Relaxed surfaces of MgPtBi (F-43m)

Miller indices refer to the conventional cell with roughly a = 6.5 Å. A slab's termination, or an adsorbate's site, needn't be the most stable one. Unless it was free, the lattice is the bulk crystal's, which may come from another functional.

A (111) slab (2 Bi, 2 Mg and 2 Pt atoms), relaxed in RPBE with the first 3 atoms held:
6
Lattice="4.6547 0 0 -2.3274 4.0311 0 0 0 20.1609" pbc="T T F"
Mg 0 2.687 6.222
Pt 2.327 1.344 6.93
Bi 0 0 7.88
Mg 2.327 1.344 9.836
Pt 0 0 10.683
Bi 0 2.687 11.708

A (111) slab (2 Bi, 2 Mg and 2 Pt atoms), relaxed in RPBE with the first 3 atoms held:
6
Lattice="4.6547 0 0 -2.3274 4.0311 0 0 0 20.1609" pbc="T T F"
Bi 0 2.687 5.945
Pt 0 0 6.93
Mg 2.327 1.344 7.88
Bi 0 0 9.791
Pt 2.327 1.344 10.688
Mg 0 2.687 11.42

A (111) slab with H added as an adsorbate (6 Bi, 1 H, 6 Mg and 6 Pt atoms), relaxed in RPBE with the first 9 atoms held:
19
Lattice="0 8.0622 0 -6.9821 4.0311 0 0 0 20.1609" pbc="T T F"
Bi -4.655 2.687 5.945
Bi 0 2.687 5.945
Bi -2.327 6.719 5.945
Pt 0 0 6.93
Pt -2.327 4.031 6.93
Pt -4.655 8.062 6.93
Mg -2.327 1.344 7.88
Mg -4.655 5.375 7.88
Mg 0 5.375 7.88
Bi -2.32 4.059 9.782
Bi 0 8.029 9.793
Bi -4.662 8.091 9.782
Pt -2.321 1.369 10.66
Pt -4.662 5.4 10.66
Pt 0 5.424 10.923
Mg -4.631 2.717 11.453
Mg 0 2.701 11.45
Mg -2.351 6.748 11.453
H 0 4.693 12.409

A (111) slab with H added as an adsorbate (6 Bi, 1 H, 6 Mg and 6 Pt atoms), relaxed in RPBE with the first 9 atoms held:
19
Lattice="0 8.0622 0 -6.9821 4.0311 0 0 0 20.1609" pbc="T T F"
Mg -4.655 2.687 6.222
Mg 0 2.687 6.222
Mg -2.327 6.719 6.222
Pt -2.327 1.344 6.93
Pt -4.655 5.375 6.93
Pt 0 5.375 6.93
Bi 0 0 7.88
Bi -2.327 4.031 7.88
Bi -4.655 8.062 7.88
Mg -4.655 5.418 9.854
Mg -6.945 9.384 9.854
Mg -2.365 9.384 9.854
Pt 0 0 10.66
Pt -2.327 4.031 10.66
Pt -4.655 8.062 10.777
Bi -0.082 2.64 11.713
Bi -4.655 2.783 11.713
Bi -2.245 6.671 11.713
H -4.655 8.062 12.37

A (111) slab with CH3 added as an adsorbate (6 Bi, 1 C, 3 H, 6 Mg and 6 Pt atoms), relaxed in RPBE with the first 9 atoms held:
22
Lattice="0 8.0622 0 -6.9821 4.0311 0 0 0 20.1609" pbc="T T F"
Bi -4.655 2.687 5.945
Bi 0 2.687 5.945
Bi -2.327 6.719 5.945
Pt 0 0 6.93
Pt -2.327 4.031 6.93
Pt -4.655 8.062 6.93
Mg -2.327 1.344 7.88
Mg -4.655 5.375 7.88
Mg 0 5.375 7.88
Bi -2.382 4.039 9.784
Bi -6.923 4.065 9.792
Bi -4.675 8.011 9.784
Pt -0.026 5.367 10.643
Pt -2.347 9.387 10.643
Pt -4.699 5.349 11.032
Mg -0.075 2.71 11.413
Mg -2.299 6.735 11.421
Mg -4.673 10.674 11.413
C -3.872 5.827 13.016
H -2.905 5.348 13.269
H -3.803 6.904 13.269
H -4.583 5.416 13.745

A (111) slab with CH3 added as an adsorbate (6 Bi, 1 C, 3 H, 6 Mg and 6 Pt atoms), relaxed in RPBE with the first 9 atoms held:
22
Lattice="0 8.0622 0 -6.9821 4.0311 0 0 0 20.1609" pbc="T T F"
Bi -4.655 2.687 5.945
Bi 0 2.687 5.945
Bi -2.327 6.719 5.945
Pt 0 0 6.93
Pt -2.327 4.031 6.93
Pt -4.655 8.062 6.93
Mg -2.327 1.344 7.88
Mg -4.655 5.375 7.88
Mg 0 5.375 7.88
Bi -6.932 4.06 9.789
Bi -2.379 4.059 9.789
Bi -4.656 8.005 9.789
Pt -0.003 5.374 10.644
Pt -2.33 9.405 10.644
Pt -4.658 5.374 11.059
Mg -0.048 2.714 11.408
Mg -2.284 6.744 11.407
Mg -4.657 10.696 11.408
C -4.604 5.416 13.237
H -3.712 4.909 13.636
H -4.598 6.444 13.631
H -5.481 4.911 13.67

A (111) slab with CH3 added as an adsorbate (6 Bi, 1 C, 3 H, 6 Mg and 6 Pt atoms), relaxed in RPBE with the first 9 atoms held:
22
Lattice="0 8.0622 0 -6.9821 4.0311 0 0 0 20.1609" pbc="T T F"
Mg -4.655 2.687 6.222
Mg 0 2.687 6.222
Mg -2.327 6.719 6.222
Pt -2.327 1.344 6.93
Pt -4.655 5.375 6.93
Pt 0 5.375 6.93
Bi 0 0 7.88
Bi -2.327 4.031 7.88
Bi -4.655 8.062 7.88
Mg -2.327 1.372 9.835
Mg -4.679 5.361 9.835
Mg -6.958 9.392 9.835
Pt -2.327 3.978 10.697
Pt -6.936 4.058 10.697
Pt -4.701 8.089 10.697
Bi -2.327 6.719 11.56
Bi -4.655 2.687 11.711
Bi 0 2.687 11.711
C -2.33 6.72 13.885
H -3.257 6.241 14.214
H -1.451 6.157 14.216
H -2.282 7.764 14.214
